Relaxed structures from a DFT study of Ca on B's site at the coherent twin boundary on (111) in BN (F-43m)

They can include metastable forms and reference structures, such as a clean host or a free molecule. Learned potentials proposed many of the starting structures, and made any amorphous part.

A guest at one site (B191CaN192, charge -1), relaxed in r2SCAN:
384
Lattice="7.6573 -4.4209 0 0 8.8419 0 0 0 33.382" pbc="T T T"
N 6.38 -2.21 1.515
N 0.003 0.001 1.511
N 2.552 0 1.517
N 5.102 0.001 1.511
N 7.656 0 1.515
N 1.277 2.21 1.517
N 3.828 2.21 1.517
N 6.382 2.211 1.515
N 2.552 4.418 1.511
N 5.106 4.421 1.515
N 1.276 6.63 1.515
N 3.829 6.63 1.515
B 5.105 -2.948 2.044
B 1.277 -0.736 2.043
B 3.828 -0.736 2.043
B 6.375 -0.734 2.038
B 0.001 1.474 2.043
B 2.552 1.473 2.048
B 5.104 1.474 2.043
B 1.277 3.683 2.043
B 3.828 3.683 2.043
B 6.387 3.687 2.038
B 0 5.894 2.044
B 2.552 5.887 2.038
N 5.105 -2.948 3.596
N 1.278 -0.739 3.59
N 3.827 -0.739 3.59
N 6.368 -0.73 3.581
N 0 1.476 3.59
N 2.552 1.473 3.601
N 5.105 1.476 3.59
N 1.274 3.683 3.59
N 3.831 3.683 3.59
N 6.394 3.691 3.581
N 0 5.894 3.596
N 2.552 5.879 3.581
B 6.387 -3.679 4.121
B 5.097 -1.471 4.121
B 7.638 -1.463 4.103
B 1.277 0.737 4.131
B 3.828 0.737 4.131
B 6.375 0.742 4.121
B 2.552 2.946 4.131
B 5.125 2.958 4.103
B 1.275 5.149 4.121
B 3.83 5.149 4.121
B 2.552 7.345 4.103
B 0.008 7.371 4.121
N 7.614 -1.449 5.623
N 5.148 2.972 5.623
N 2.552 7.318 5.623
N 6.389 -3.673 5.677
N 5.091 -1.473 5.677
N 1.273 0.735 5.684
N 3.832 0.735 5.684
N 6.373 0.748 5.677
N 2.552 2.951 5.684
N 1.27 5.145 5.677
N 3.835 5.145 5.677
N 0.014 7.369 5.677
B 6.361 -2.196 6.199
B 2.552 -0.072 6.188
B 0.012 0.006 6.211
B 5.093 0.006 6.211
B 7.634 0.01 6.199
B 1.214 2.246 6.188
B 3.891 2.246 6.188
B 6.401 2.225 6.199
B 2.552 4.407 6.211
B 5.128 4.431 6.199
B 1.279 6.606 6.199
B 3.826 6.606 6.199
N 2.552 -0.348 7.639
N 0.975 2.384 7.639
N 4.13 2.384 7.639
N 6.316 -2.19 7.776
N 0.02 0.012 7.771
N 5.084 0.012 7.771
N 7.607 0.046 7.776
N 6.447 2.231 7.776
N 2.552 4.397 7.771
N 5.155 4.467 7.776
N 1.261 6.564 7.776
N 3.844 6.564 7.776
B 5.105 -2.948 8.3
B 7.603 -2.894 8.27
B 3.81 -0.811 8.27
B 6.351 -0.719 8.3
B 5.159 1.527 8.27
B 1.203 3.704 8.27
B 3.902 3.704 8.27
B 6.412 3.701 8.3
B 0 5.894 8.3
B 2.552 5.859 8.3
B 1.295 8.031 8.27
Ca 2.553 1.473 8.393
N 5.105 -2.948 9.901
N 1.287 -0.735 9.9
N 3.818 -0.735 9.9
N 6.374 -0.733 9.894
N 0.008 1.481 9.9
N 5.097 1.481 9.9
N 1.273 3.673 9.9
N 3.832 3.673 9.9
N 6.388 3.688 9.894
N 0 5.894 9.901
N 2.552 5.886 9.894
N 2.552 1.473 10.344
B 6.383 -2.208 10.418
B 0.008 0.004 10.408
B 5.097 0.004 10.408
B 7.656 -0.003 10.418
B 6.379 2.213 10.418
B 2.552 4.411 10.408
B 5.107 4.418 10.418
B 1.28 6.631 10.418
B 3.825 6.631 10.418
B 2.552 0 10.525
B 1.277 2.21 10.525
B 3.828 2.21 10.525
N 6.376 -2.206 12.001
N 0.004 0.002 11.998
N 5.101 0.002 11.998
N 7.651 0.001 12.001
N 6.386 2.215 12.001
N 2.552 4.416 11.998
N 5.111 4.422 12.001
N 1.278 6.625 12.001
N 3.827 6.625 12.001
N 2.552 -0.046 12.082
N 1.237 2.233 12.082
N 3.868 2.233 12.082
B 6.383 -3.681 12.511
B 5.101 -1.474 12.511
B 7.64 -1.464 12.548
B 1.27 0.733 12.55
B 3.835 0.733 12.55
B 6.379 0.74 12.511
B 2.552 2.954 12.55
B 5.122 2.957 12.548
B 1.274 5.154 12.511
B 3.831 5.154 12.511
B 2.552 7.348 12.548
B 0.004 7.368 12.511
N 6.383 -3.682 14.092
N 5.102 -1.474 14.092
N 7.644 -1.466 14.113
N 1.272 0.734 14.113
N 3.833 0.734 14.113
N 6.379 0.739 14.092
N 2.552 2.952 14.113
N 5.119 2.955 14.113
N 1.275 5.155 14.092
N 3.83 5.155 14.092
N 0.003 7.368 14.092
N 2.552 7.352 14.113
B 5.105 -2.948 14.602
B 7.653 -2.945 14.615
B 3.829 -0.742 14.615
B 6.375 -0.733 14.613
B 2.552 1.473 14.618
B 5.109 1.476 14.615
B 1.272 3.686 14.615
B 3.833 3.686 14.615
B 6.388 3.687 14.613
B 0 5.894 14.602
B 2.552 5.887 14.613
B 1.276 8.099 14.615
N 5.105 -2.948 16.177
N 7.655 -2.947 16.184
N 3.829 -0.739 16.184
N 6.377 -0.735 16.183
N 2.552 1.473 16.185
N 5.107 1.474 16.184
N 1.274 3.685 16.184
N 3.831 3.685 16.184
N 6.386 3.686 16.183
N 0 5.894 16.177
N 2.552 5.889 16.183
N 1.276 8.102 16.184
B 6.379 -2.21 16.693
B 0.001 0 16.696
B 2.552 -0.002 16.695
B 5.104 0 16.696
B 7.655 0.001 16.693
B 1.275 2.211 16.695
B 3.83 2.211 16.695
B 6.383 2.211 16.693
B 2.552 4.42 16.696
B 5.107 4.422 16.693
B 1.276 6.629 16.693
B 3.829 6.629 16.693
N 6.38 -2.21 18.261
N 0.001 0 18.263
N 2.552 -0.001 18.262
N 5.104 0 18.263
N 7.656 0 18.261
N 1.276 2.21 18.262
N 3.829 2.21 18.262
N 6.382 2.211 18.261
N 2.552 4.42 18.263
N 5.106 4.421 18.261
N 1.276 6.63 18.261
N 3.829 6.63 18.261
B 6.381 -3.684 18.776
B 5.104 -1.474 18.776
B 1.276 0.737 18.776
B 3.829 0.737 18.776
B 6.381 0.737 18.776
B -0.001 2.947 18.775
B 2.552 2.947 18.776
B 5.106 2.947 18.775
B 1.276 5.157 18.776
B 3.829 5.157 18.776
B 0 7.368 18.776
B 2.552 7.367 18.775
N 6.381 -3.684 20.341
N 2.552 -1.474 20.341
N 5.105 -1.474 20.341
N 1.276 0.737 20.341
N 3.829 0.737 20.341
N 6.381 0.737 20.341
N 0 2.947 20.341
N 2.552 2.947 20.341
N 5.105 2.947 20.341
N 1.276 5.157 20.341
N 3.829 5.157 20.341
N 0 7.368 20.341
B 5.105 -2.948 20.856
B 1.276 -0.737 20.856
B 3.829 -0.737 20.856
B 6.381 -0.737 20.856
B 0 1.473 20.856
B 2.552 1.473 20.857
B 5.105 1.473 20.856
B 1.276 3.684 20.856
B 3.829 3.684 20.856
B 6.381 3.684 20.856
B 0 5.894 20.856
B 2.552 5.894 20.856
N 5.105 -2.948 22.419
N 1.276 -0.737 22.419
N 3.829 -0.737 22.419
N 6.381 -0.737 22.419
N 0 1.473 22.419
N 2.552 1.473 22.419
N 5.105 1.473 22.419
N 1.276 3.684 22.419
N 3.829 3.684 22.419
N 6.381 3.684 22.419
N 0 5.894 22.419
N 2.552 5.894 22.419
B 3.829 -2.211 22.936
B 6.381 -2.211 22.936
B 0 0 22.936
B 2.552 0 22.936
B 5.105 0 22.936
B 1.276 2.21 22.936
B 3.829 2.21 22.936
B 6.381 2.21 22.936
B 0 4.421 22.936
B 2.552 4.421 22.936
B 5.105 4.421 22.936
B 1.276 6.631 22.936
N 3.829 -2.211 24.496
N 6.381 -2.211 24.496
N 0 0 24.496
N 2.552 0 24.496
N 5.105 0 24.496
N 1.276 2.21 24.496
N 3.829 2.21 24.496
N 6.381 2.21 24.496
N 0 4.421 24.496
N 2.552 4.421 24.496
N 5.105 4.421 24.496
N 1.276 6.631 24.496
B 6.381 -3.684 25.02
B 2.552 -1.474 25.02
B 5.105 -1.474 25.02
B 1.276 0.737 25.02
B 3.829 0.737 25.02
B 6.381 0.737 25.02
B 0 2.947 25.02
B 2.552 2.947 25.02
B 5.105 2.947 25.02
B 1.276 5.157 25.02
B 3.829 5.157 25.02
B 0 7.368 25.02
N 6.381 -3.684 26.59
N 2.552 -1.474 26.59
N 5.105 -1.474 26.59
N 1.276 0.737 26.59
N 3.829 0.737 26.59
N 6.381 0.737 26.59
N 0 2.947 26.59
N 2.552 2.947 26.59
N 5.105 2.947 26.59
N 1.276 5.157 26.59
N 3.829 5.157 26.59
N 0 7.368 26.59
B 3.829 -2.211 27.114
B 6.381 -2.211 27.114
B 0 0 27.114
B 2.552 0 27.114
B 5.105 0 27.114
B 1.276 2.21 27.114
B 3.829 2.21 27.114
B 6.381 2.21 27.114
B 0 4.421 27.114
B 2.552 4.421 27.114
B 5.105 4.421 27.114
B 1.276 6.631 27.114
N 3.829 -2.211 28.669
N 6.381 -2.211 28.669
N 0 0 28.669
N 2.552 0 28.669
N 5.105 0 28.669
N 1.276 2.21 28.669
N 3.829 2.21 28.669
N 6.381 2.21 28.669
N 0 4.421 28.669
N 2.552 4.421 28.669
N 5.105 4.421 28.669
N 1.276 6.631 28.669
B 5.105 -2.948 29.192
B 1.276 -0.737 29.192
B 3.829 -0.737 29.192
B 6.381 -0.737 29.192
B 0 1.473 29.192
B 2.552 1.473 29.191
B 5.105 1.473 29.192
B 1.276 3.684 29.192
B 3.829 3.684 29.192
B 6.381 3.684 29.192
B 0 5.894 29.192
B 2.552 5.894 29.192
N 5.105 -2.948 30.745
N 1.276 -0.737 30.745
N 3.829 -0.737 30.745
N 6.381 -0.737 30.745
N 0 1.473 30.745
N 2.552 1.473 30.745
N 5.105 1.473 30.745
N 1.276 3.684 30.745
N 3.829 3.684 30.745
N 6.381 3.684 30.745
N 0 5.894 30.745
N 2.552 5.894 30.745
B 6.381 -3.684 31.269
B 2.552 -1.474 31.27
B 5.105 -1.474 31.269
B 1.277 0.737 31.269
B 3.828 0.737 31.269
B 6.381 0.737 31.269
B 0 2.947 31.27
B 2.552 2.947 31.269
B 5.105 2.947 31.27
B 1.276 5.157 31.269
B 3.829 5.157 31.269
B 0 7.368 31.269
N 6.381 -3.684 32.821
N 2.552 -1.474 32.822
N 5.105 -1.474 32.821
N 1.277 0.737 32.82
N 3.828 0.737 32.82
N 6.381 0.737 32.821
N 0 2.947 32.822
N 2.552 2.946 32.82
N 5.105 2.947 32.822
N 1.276 5.157 32.821
N 3.829 5.157 32.821
N 0 7.368 32.821
B 3.829 -2.211 33.347
B 6.381 -2.211 33.347
B 0.001 0 33.345
B 2.552 0 33.348
B 5.104 0 33.345
B 1.277 2.21 33.348
B 3.828 2.21 33.348
B 6.381 2.21 33.347
B 0 4.421 33.347
B 2.552 4.419 33.345
B 5.105 4.421 33.347
B 1.276 6.631 33.347

A guest at one site (B191CaN192, charge -1), relaxed in r2SCAN:
384
Lattice="7.6573 -4.4209 0 0 8.8419 0 0 0 33.382" pbc="T T T"
N 3.829 -2.211 1.528
N 6.381 -2.211 1.528
N 0 0 1.53
N 2.552 0 1.528
N 5.105 0 1.527
N 1.276 2.21 1.528
N 3.828 2.21 1.528
N 6.381 2.211 1.528
N 0 4.421 1.528
N 2.552 4.421 1.527
N 5.106 4.421 1.528
N 1.276 6.632 1.528
B 5.106 -2.948 2.055
B 1.276 -0.737 2.056
B 3.828 -0.737 2.053
B 6.381 -0.737 2.053
B 0 1.473 2.056
B 2.551 1.473 2.055
B 5.105 1.474 2.053
B 1.276 3.684 2.053
B 3.829 3.684 2.053
B 6.382 3.684 2.056
B 0 5.896 2.055
B 2.552 5.895 2.053
N 5.106 -2.948 3.606
N 1.275 -0.737 3.609
N 3.828 -0.736 3.602
N 6.381 -0.738 3.602
N 0 1.473 3.609
N 2.552 1.473 3.606
N 5.106 1.474 3.602
N 1.276 3.683 3.602
N 3.829 3.685 3.602
N 6.382 3.684 3.609
N 0 5.895 3.606
N 2.551 5.895 3.602
B 6.383 -3.686 4.14
B 2.552 -1.474 4.132
B 5.103 -1.473 4.129
B 1.274 0.735 4.14
B 3.83 0.738 4.129
B 6.382 0.734 4.129
B 0 2.947 4.132
B 2.555 2.948 4.129
B 5.105 2.947 4.132
B 1.276 5.155 4.129
B 3.827 5.159 4.129
B 0 7.371 4.14
N 6.381 -3.684 5.693
N 2.554 -1.474 5.68
N 5.1 -1.471 5.675
N 1.276 0.737 5.693
N 3.833 0.74 5.675
N 6.381 0.731 5.675
N 0 2.949 5.68
N 2.557 2.95 5.675
N 5.103 2.946 5.68
N 1.276 5.152 5.675
N 3.824 5.161 5.675
N 0 7.368 5.693
B 3.826 -2.209 6.21
B 6.373 -2.204 6.206
B 2.562 0.004 6.206
B 5.105 0 6.205
B 1.284 2.216 6.206
B 3.831 2.212 6.21
B 6.38 2.2 6.206
B 0 4.418 6.21
B 2.552 4.421 6.205
B 5.095 4.425 6.206
B 1.277 6.621 6.206
B 0 0 6.254
N 6.362 -2.188 7.739
N 2.581 0.005 7.739
N 1.295 2.233 7.739
N 6.371 2.183 7.739
N 5.076 4.426 7.739
N 1.286 6.604 7.739
N 3.83 -2.211 7.767
N 0 0 7.825
N 5.105 0 7.757
N 3.827 2.21 7.767
N 0 4.422 7.767
N 2.552 4.421 7.757
B 5.108 -2.949 8.289
B 1.362 -0.786 8.288
B 3.849 -0.74 8.299
B 6.373 -0.718 8.299
B 2.549 1.472 8.289
B 5.092 1.457 8.299
B 0 1.573 8.288
B 6.295 3.634 8.288
B 1.284 3.703 8.299
B 3.808 3.681 8.299
B 0 5.898 8.289
B 2.565 5.878 8.299
N 1.62 -0.935 9.729
N 0 1.871 9.729
N 6.037 3.485 9.729
N 5.128 -2.961 9.864
N 3.904 -0.753 9.885
N 6.358 -0.664 9.885
N 5.053 1.417 9.885
N 2.529 1.46 9.864
N 3.753 3.668 9.885
N 1.299 3.757 9.885
N 2.604 5.838 9.885
N 0 5.922 9.864
B 3.86 -2.229 10.4
B 6.391 -2.131 10.374
Ca -0.001 0 10.376
B 2.616 -0.049 10.374
B 5.105 0 10.413
B 3.797 2.192 10.4
B 6.307 2.179 10.374
B 1.266 2.29 10.374
B 2.552 4.421 10.413
B 5.041 4.372 10.374
B 0 4.458 10.4
B 1.35 6.601 10.374
N 3.841 -2.217 11.98
N 6.392 -2.208 11.981
N 2.549 -0.011 11.981
N 5.105 0 11.993
N 1.265 2.213 11.981
N 3.817 2.203 11.98
N 6.373 2.219 11.981
N 0 4.435 11.98
N 2.552 4.421 11.993
N 5.109 4.41 11.981
N 1.284 6.64 11.981
N 0 0 12.363
B 2.555 -1.475 12.497
B 5.112 -1.477 12.501
B 3.822 0.732 12.501
B 6.38 0.745 12.501
B 2.545 2.944 12.501
B 5.102 2.946 12.497
B 0 2.951 12.497
B 1.277 5.165 12.501
B 3.835 5.153 12.501
B 6.389 -3.689 12.581
B 1.269 0.732 12.581
B 0 7.377 12.581
N 6.347 -3.665 14.146
N 2.554 -1.475 14.083
N 5.103 -1.473 14.084
N 3.83 0.738 14.084
N 6.381 0.735 14.084
N 1.31 0.756 14.146
N 0 2.949 14.083
N 2.554 2.948 14.084
N 5.103 2.946 14.083
N 1.276 5.156 14.084
N 3.827 5.159 14.084
N 0 7.329 14.146
B 5.093 -2.94 14.623
B 1.282 -0.74 14.622
B 3.829 -0.735 14.594
B 6.38 -0.738 14.594
B 0 1.48 14.622
B 2.565 1.481 14.623
B 5.106 1.473 14.594
B 1.278 3.683 14.594
B 3.829 3.686 14.594
B 6.376 3.681 14.622
B 0 5.88 14.623
B 2.551 5.894 14.594
N 5.094 -2.941 16.191
N 1.28 -0.739 16.188
N 3.828 -0.735 16.174
N 6.38 -0.738 16.174
N 0 1.478 16.188
N 2.563 1.48 16.191
N 5.107 1.474 16.174
N 1.277 3.683 16.174
N 3.829 3.686 16.174
N 6.377 3.682 16.188
N 0 5.882 16.191
N 2.551 5.894 16.174
B 3.824 -2.208 16.693
B 6.378 -2.208 16.694
B 0 0 16.694
B 2.556 0.002 16.694
B 5.105 0 16.685
B 1.28 2.213 16.694
B 3.833 2.213 16.693
B 6.381 2.206 16.694
B 0 4.416 16.693
B 2.552 4.421 16.685
B 5.101 4.423 16.694
B 1.276 6.627 16.694
N 3.825 -2.209 18.263
N 6.38 -2.209 18.264
N 0 0 18.263
N 2.554 0.001 18.264
N 5.105 0 18.259
N 1.277 2.211 18.264
N 3.832 2.212 18.263
N 6.381 2.209 18.264
N 0 4.417 18.263
N 2.552 4.421 18.259
N 5.103 4.421 18.264
N 1.276 6.63 18.264
B 6.38 -3.684 18.775
B 2.552 -1.473 18.776
B 5.103 -1.473 18.774
B 1.277 0.737 18.775
B 3.83 0.738 18.774
B 6.381 0.735 18.774
B 0 2.947 18.776
B 2.554 2.948 18.774
B 5.105 2.948 18.776
B 1.276 5.156 18.774
B 3.827 5.158 18.774
B 0 7.367 18.775
N 6.381 -3.684 20.343
N 2.552 -1.473 20.344
N 5.104 -1.473 20.343
N 1.276 0.737 20.343
N 3.829 0.737 20.343
N 6.381 0.736 20.343
N 0 2.947 20.344
N 2.553 2.948 20.343
N 5.105 2.948 20.344
N 1.276 5.157 20.343
N 3.828 5.158 20.343
N 0 7.368 20.343
B 5.104 -2.947 20.857
B 1.276 -0.737 20.858
B 3.829 -0.737 20.857
B 6.381 -0.737 20.857
B 0 1.473 20.858
B 2.553 1.474 20.857
B 5.105 1.474 20.857
B 1.276 3.684 20.857
B 3.829 3.684 20.857
B 6.381 3.684 20.858
B 0 5.894 20.857
B 2.552 5.895 20.857
N 5.105 -2.947 22.423
N 1.276 -0.737 22.423
N 3.829 -0.737 22.423
N 6.381 -0.737 22.423
N 0 1.473 22.423
N 2.553 1.474 22.423
N 5.105 1.474 22.423
N 1.276 3.684 22.423
N 3.829 3.684 22.423
N 6.381 3.684 22.423
N 0 5.894 22.423
N 2.552 5.894 22.423
B 3.829 -2.21 22.939
B 6.381 -2.211 22.939
B 0 0 22.939
B 2.552 0 22.939
B 5.105 0 22.939
B 1.276 2.21 22.939
B 3.829 2.21 22.939
B 6.381 2.21 22.939
B 0 4.421 22.939
B 2.552 4.421 22.939
B 5.105 4.421 22.939
B 1.276 6.631 22.939
N 3.829 -2.211 24.502
N 6.381 -2.211 24.502
N 0 0 24.502
N 2.552 0 24.502
N 5.105 0 24.502
N 1.276 2.21 24.502
N 3.829 2.21 24.502
N 6.381 2.21 24.502
N 0 4.421 24.502
N 2.552 4.421 24.502
N 5.105 4.421 24.502
N 1.276 6.631 24.502
B 6.381 -3.684 25.024
B 2.552 -1.474 25.024
B 5.105 -1.474 25.024
B 1.276 0.737 25.024
B 3.829 0.737 25.024
B 6.381 0.737 25.024
B 0 2.947 25.024
B 2.552 2.947 25.024
B 5.105 2.947 25.024
B 1.276 5.158 25.024
B 3.829 5.158 25.024
B 0 7.368 25.024
N 6.381 -3.684 26.598
N 2.552 -1.474 26.598
N 5.105 -1.474 26.598
N 1.276 0.737 26.598
N 3.829 0.737 26.598
N 6.381 0.737 26.598
N 0 2.947 26.598
N 2.552 2.947 26.598
N 5.105 2.947 26.598
N 1.276 5.158 26.598
N 3.829 5.158 26.598
N 0 7.368 26.598
B 3.829 -2.211 27.12
B 6.381 -2.211 27.12
B 0 0 27.12
B 2.552 0 27.12
B 5.105 0 27.12
B 1.276 2.21 27.12
B 3.829 2.21 27.12
B 6.381 2.21 27.12
B 0 4.421 27.12
B 2.552 4.421 27.12
B 5.105 4.421 27.12
B 1.276 6.631 27.12
N 3.829 -2.211 28.678
N 6.381 -2.211 28.678
N 0 0 28.678
N 2.552 0 28.678
N 5.105 0 28.678
N 1.276 2.21 28.678
N 3.829 2.21 28.678
N 6.381 2.21 28.678
N 0 4.421 28.678
N 2.552 4.421 28.678
N 5.105 4.421 28.678
N 1.276 6.631 28.678
B 5.105 -2.947 29.199
B 1.276 -0.737 29.199
B 3.829 -0.737 29.199
B 6.381 -0.737 29.199
B 0 1.474 29.199
B 2.552 1.474 29.199
B 5.105 1.474 29.199
B 1.276 3.684 29.199
B 3.829 3.684 29.199
B 6.381 3.684 29.199
B 0 5.895 29.199
B 2.552 5.894 29.199
N 5.105 -2.947 30.756
N 1.276 -0.737 30.756
N 3.829 -0.737 30.756
N 6.381 -0.737 30.756
N 0 1.474 30.756
N 2.552 1.473 30.756
N 5.105 1.474 30.756
N 1.276 3.684 30.756
N 3.829 3.684 30.756
N 6.381 3.684 30.756
N 0 5.895 30.756
N 2.552 5.894 30.756
B 6.381 -3.684 31.279
B 2.552 -1.474 31.279
B 5.105 -1.474 31.279
B 1.276 0.737 31.279
B 3.828 0.737 31.279
B 6.381 0.737 31.279
B 0 2.947 31.279
B 2.552 2.947 31.279
B 5.105 2.947 31.279
B 1.276 5.158 31.279
B 3.829 5.158 31.279
B 0 7.368 31.279
N 6.381 -3.684 32.833
N 2.552 -1.474 32.833
N 5.105 -1.474 32.833
N 1.276 0.737 32.833
N 3.828 0.737 32.833
N 6.381 0.737 32.833
N 0 2.947 32.833
N 2.552 2.947 32.833
N 5.105 2.947 32.833
N 1.276 5.158 32.833
N 3.829 5.158 32.833
N 0 7.368 32.833
B 3.829 -2.211 33.358
B 6.381 -2.211 33.358
B 0 0 33.358
B 2.552 0 33.358
B 5.105 0 33.357
B 1.276 2.21 33.358
B 3.828 2.21 33.358
B 6.381 2.211 33.358
B 0 4.421 33.358
B 2.552 4.421 33.357
B 5.105 4.421 33.358
B 1.276 6.632 33.358
